Relaxed structures: SrPtGa3

In SrPtGa3, one Ga atom in 18 (5-fold site) was replaced by Li or Si. All runs used one cell of 30 atoms, in which the atoms and the lattice relaxed.

SrPtGa3 (C2/c), relaxed in r2SCAN:
{"group": "C2/c", "cell": {"a": 6.341, "b": 10.464, "c": 6.06, "beta": 90.14}, "sites": [["Ga", "4e", 0, 0.345, 0.75], ["Ga", "8f", 0.2295, 0.4996, 0.5002], ["Pt", "4e", 0, 0.1073, 0.75], ["Sr", "4e", 0, 0.2384, 0.25]]}

SrPtGa3 (C2/c), relaxed in PBEsol:
{"group": "C2/c", "cell": {"a": 6.297, "b": 10.418, "c": 6.014, "beta": 90.14}, "sites": [["Ga", "4e", 0, 0.3432, 0.75], ["Ga", "8f", 0.2276, 0.4996, 0.5002], ["Pt", "4e", 0, 0.1064, 0.75], ["Sr", "4e", 0, 0.2377, 0.25]]}

SrPtGa3 (C2/c), relaxed in r2SCAN+D3(BJ):
{"group": "C2/c", "cell": {"a": 6.308, "b": 10.402, "c": 6.016, "beta": 90.14}, "sites": [["Ga", "4e", 0, 0.3445, 0.75], ["Ga", "8f", 0.2275, 0.4996, 0.5002], ["Pt", "4e", 0, 0.1067, 0.75], ["Sr", "4e", 0, 0.238, 0.25]]}

SrPtGa3 (C2/c), relaxed in HSE12:
{"group": "C2/c", "cell": {"a": 6.382, "b": 10.459, "c": 6.038, "beta": 90.13}, "sites": [["Ga", "4e", 0, 0.3407, 0.75], ["Ga", "8f", 0.2252, 0.4996, 0.5003], ["Pt", "4e", 0, 0.1029, 0.75], ["Sr", "4e", 0, 0.2366, 0.25]]}

SrPtGa3 (C2/c), relaxed in HSE06:
{"group": "C2/c", "cell": {"a": 6.378, "b": 10.486, "c": 6.058, "beta": 90.13}, "sites": [["Ga", "4e", 0, 0.3415, 0.75], ["Ga", "8f", 0.2268, 0.4996, 0.5003], ["Pt", "4e", 0, 0.1042, 0.75], ["Sr", "4e", 0, 0.2371, 0.25]]}

Li substituting for Ga (5-fold site) in SrPtGa3 (C2/c), 1 in 18, relaxed in r2SCAN:
30
Lattice="3.1497 -5.2379 6.0958 3.1497 5.2379 6.0958 -6.3004 0 6.0963" pbc="T T T"
Ga -1.69 -0.005 3.061
Pt 0.07 -1.099 4.569
Sr -0.013 2.497 4.604
Ga -4.569 -0.02 6.123
Ga -1.688 -0.019 6.086
Ga 1.768 -0.007 6.133
Pt 3.176 -4.136 7.65
Sr 0 -2.516 7.62
Ga -3.134 -1.673 7.567
Pt 0 1.117 7.62
Sr 3.154 2.748 7.636
Ga 0 3.611 7.62
Ga 3.133 -1.673 7.673
Ga -4.51 -0.012 9.116
Ga -1.769 -0.007 9.107
Ga 4.568 -0.02 9.117
Ga 1.687 -0.019 9.154
Sr 0.012 2.497 10.636
Ga -0.022 -3.609 10.673
Sr -3.151 -2.73 10.668
Pt -0.071 -1.099 10.671
Ga 3.171 1.629 10.663
Li -3.151 1.727 10.668
Pt -3.151 4.239 10.668
Ga -1.792 -0.012 12.221
Ga 1.689 -0.005 12.179
Ga 4.592 -0.007 12.229
Sr -0.005 -2.49 13.7
Pt -0.028 1.102 13.686
Ga 1.707 -0.007 15.202

Li substituting for Ga (5-fold site) in SrPtGa3 (C2/c), 1 in 18, relaxed in PBEsol:
30
Lattice="3.1299 -5.2137 6.044 3.1299 5.2137 6.044 -6.2607 0 6.0445" pbc="T T T"
Ga -1.694 -0.004 3.034
Pt 0.062 -1.087 4.529
Sr -0.013 2.482 4.563
Ga -1.69 -0.017 6.034
Ga -4.531 -0.019 6.065
Ga 1.762 -0.002 6.073
Ga -3.114 -1.679 7.509
Pt 3.156 -4.126 7.581
Sr 0 -2.496 7.555
Ga 3.113 -1.679 7.602
Pt 0 1.102 7.555
Sr 3.135 2.742 7.567
Ga 0 3.577 7.555
Ga -4.476 -0.01 9.046
Ga -1.763 -0.002 9.037
Ga 4.531 -0.019 9.046
Ga 1.69 -0.017 9.077
Sr 0.013 2.482 10.548
Ga -0.02 -3.574 10.583
Sr -3.131 -2.722 10.577
Pt -0.063 -1.087 10.582
Ga 3.149 1.64 10.572
Li -3.131 1.72 10.577
Pt -3.131 4.206 10.577
Ga -1.785 -0.01 12.109
Ga 1.693 -0.004 12.077
Ga 4.553 -0.006 12.12
Sr -0.006 -2.472 13.587
Pt -0.027 1.087 13.573
Ga 1.706 -0.006 15.079

Li substituting for Ga (5-fold site) in SrPtGa3 (C2/c), 1 in 18, relaxed in HSE06:
30
Lattice="3.1679 -5.2504 6.0917 3.1679 5.2504 6.0917 -6.3395 0 6.0936" pbc="T T T"
Ga -1.718 -0.009 3.056
Pt 0.069 -1.069 4.568
Sr -0.015 2.49 4.603
Ga -4.585 -0.021 6.119
Ga -1.718 -0.02 6.083
Ga 1.794 -0.006 6.126
Sr -0.002 -2.51 7.615
Ga -3.157 -1.711 7.562
Pt -0.002 1.085 7.615
Sr 3.173 2.763 7.632
Ga -0.002 3.582 7.615
Pt 3.194 -4.175 7.65
Ga 3.153 -1.711 7.669
Ga -4.525 -0.01 9.115
Ga -1.798 -0.006 9.105
Ga 1.715 -0.02 9.148
Ga 4.581 -0.021 9.111
Sr 0.011 2.49 10.628
Ga -0.025 -3.582 10.666
Sr -3.171 -2.747 10.662
Pt -0.072 -1.069 10.663
Ga 3.189 1.668 10.656
Li -3.171 1.776 10.662
Pt -3.171 4.284 10.662
Ga -1.818 -0.01 12.209
Ga 1.714 -0.009 12.174
Ga 4.603 -0.009 12.222
Sr -0.008 -2.487 13.691
Pt -0.029 1.075 13.672
Ga 1.73 -0.009 15.193

Si substituting for Ga (5-fold site) in SrPtGa3 (C2/c), 1 in 18, relaxed in r2SCAN:
30
Lattice="3.1704 -5.228 6.0484 3.1704 5.228 6.0484 -6.3214 0 6.0384" pbc="T T T"
Ga -1.71 -0.006 3.018
Pt 0 -1.121 4.543
Sr 0.017 2.494 4.533
Ga -4.632 -0.002 6.024
Ga -1.714 0.01 6.039
Ga 1.727 0.02 6.019
Pt 3.179 -4.095 7.57
Sr 0.008 -2.486 7.556
Ga -3.168 -1.602 7.555
Ga 3.184 -1.602 7.558
Pt 0.008 1.112 7.556
Sr 3.176 2.73 7.576
Ga 0.008 3.602 7.556
Ga -4.606 0.023 9.096
Ga -1.711 0.02 9.094
Ga 1.73 0.01 9.073
Ga 4.648 -0.002 9.089
Ga 0.007 -3.611 10.567
Sr -3.153 -2.745 10.576
Pt 0.016 -1.121 10.57
Si -3.153 1.621 10.576
Ga 3.179 1.617 10.594
Sr -0.001 2.494 10.579
Pt -3.153 3.994 10.576
Ga -1.699 0.023 12.055
Ga 1.727 -0.006 12.094
Ga 4.648 -0.002 12.092
Sr 0.01 -2.498 13.586
Pt 0.007 1.133 13.591
Ga 1.709 -0.002 15.117

Si substituting for Ga (5-fold site) in SrPtGa3 (C2/c), 1 in 18, relaxed in PBEsol:
30
Lattice="3.1475 -5.2039 6.0063 3.1475 5.2039 6.0063 -6.2744 0 5.9956" pbc="T T T"
Ga -1.711 -0.006 2.997
Pt -0.001 -1.107 4.51
Sr 0.02 2.475 4.501
Ga -4.585 -0.002 5.982
Ga -1.715 0.01 5.997
Ga 1.726 0.02 5.978
Pt 3.155 -4.085 7.517
Sr 0.009 -2.468 7.503
Ga -3.143 -1.613 7.502
Ga 3.161 -1.613 7.505
Pt 0.009 1.097 7.503
Sr 3.153 2.723 7.521
Ga 0.009 3.567 7.503
Ga -4.56 0.023 9.029
Ga -1.709 0.02 9.029
Ga 1.732 0.01 9.01
Ga 4.603 -0.002 9.025
Ga 0.007 -3.576 10.493
Sr -3.129 -2.737 10.501
Pt 0.018 -1.107 10.496
Si -3.129 1.631 10.501
Ga 3.158 1.628 10.52
Sr -0.003 2.475 10.506
Pt -3.129 3.988 10.501
Ga -1.697 0.023 11.973
Ga 1.728 -0.006 12.01
Ga 4.602 -0.004 12.008
Sr 0.012 -2.481 13.492
Pt 0.009 1.119 13.496
Ga 1.71 -0.004 15.012

Si substituting for Ga (5-fold site) in SrPtGa3 (C2/c), 1 in 18, relaxed in r2SCAN+D3(BJ):
30
Lattice="3.1531 -5.2008 6.0007 3.1531 5.2008 6.0007 -6.2877 0 5.9912" pbc="T T T"
Ga -1.716 -0.004 2.995
Pt -0.001 -1.11 4.506
Sr 0.016 2.475 4.498
Ga -4.594 -0.002 5.977
Ga -1.718 0.01 5.992
Ga 1.729 0.019 5.972
Pt 3.161 -4.079 7.51
Sr 0.008 -2.468 7.497
Ga -3.149 -1.6 7.495
Ga 3.165 -1.6 7.499
Pt 0.008 1.102 7.497
Sr 3.159 2.722 7.516
Ga 0.008 3.579 7.497
Ga -4.569 0.022 9.023
Ga -1.713 0.019 9.022
Ga 1.734 0.01 9.002
Ga 4.609 -0.002 9.017
Ga 0.005 -3.586 10.486
Sr -3.136 -2.737 10.493
Pt 0.016 -1.11 10.488
Si -3.136 1.616 10.493
Ga 3.164 1.615 10.509
Sr 0 2.475 10.496
Pt -3.136 3.978 10.493
Ga -1.703 0.022 11.962
Ga 1.731 -0.004 11.999
Ga 4.609 -0.003 11.996
Sr 0.01 -2.479 13.479
Pt 0.007 1.122 13.485
Ga 1.713 -0.003 14.999

Si substituting for Ga (5-fold site) in SrPtGa3 (C2/c), 1 in 18, relaxed in HSE12:
30
Lattice="3.1887 -5.2284 6.0146 3.1887 5.2284 6.0146 -6.3643 0 6.0079" pbc="T T T"
Ga -1.757 -0.006 3.003
Pt -0.006 -1.073 4.519
Sr 0.025 2.472 4.509
Ga -4.635 0.002 5.994
Ga -1.76 0.01 6.009
Ga 1.762 0.021 5.984
Pt 3.196 -4.141 7.533
Sr 0.005 -2.462 7.515
Ga -3.192 -1.648 7.516
Ga 3.203 -1.648 7.515
Pt 0.005 1.065 7.515
Sr 3.194 2.753 7.528
Ga 0.005 3.555 7.515
Ga -1.751 0.021 9.047
Ga 1.771 0.01 9.022
Ga 4.646 0.002 9.037
Ga -4.612 0.02 9.051
Ga 0.004 -3.562 10.513
Sr -3.177 -2.772 10.519
Pt 0.017 -1.073 10.512
Si -3.177 1.654 10.519
Ga 3.196 1.667 10.533
Sr -0.014 2.472 10.522
Pt -3.177 4.031 10.519
Ga -1.742 0.02 11.987
Ga 1.768 -0.006 12.028
Ga 4.644 0.002 12.024
Sr 0.006 -2.475 13.518
Pt 0.003 1.087 13.512
Ga 1.745 0.002 15.036

Si substituting for Ga (5-fold site) in SrPtGa3 (C2/c), 1 in 18, relaxed in HSE06:
30
Lattice="3.1869 -5.2412 6.0385 3.1869 5.2412 6.0385 -6.3599 0 6.0314" pbc="T T T"
Ga -1.741 -0.007 3.015
Pt -0.003 -1.091 4.537
Sr 0.025 2.487 4.526
Ga -4.646 0.002 6.017
Ga -1.746 0.01 6.032
Ga 1.751 0.023 6.008
Sr 0.006 -2.477 7.545
Ga -3.189 -1.642 7.546
Ga 3.201 -1.642 7.544
Pt 0.006 1.08 7.545
Ga 0.006 3.571 7.545
Pt 3.194 -4.136 7.562
Sr 3.193 2.75 7.558
Ga -4.62 0.022 9.086
Ga -1.739 0.023 9.082
Ga 1.757 0.01 9.059
Ga 4.657 0.002 9.073
Ga 0.005 -3.581 10.553
Sr -3.174 -2.767 10.561
Pt 0.015 -1.091 10.553
Si -3.174 1.651 10.561
Ga 3.194 1.66 10.576
Sr -0.014 2.487 10.564
Pt -3.174 4.027 10.561
Ga -1.728 0.022 12.036
Ga 1.753 -0.007 12.075
Ga 4.655 0 12.072
Sr 0.006 -2.491 13.571
Pt 0.005 1.105 13.567
Ga 1.73 0 15.096
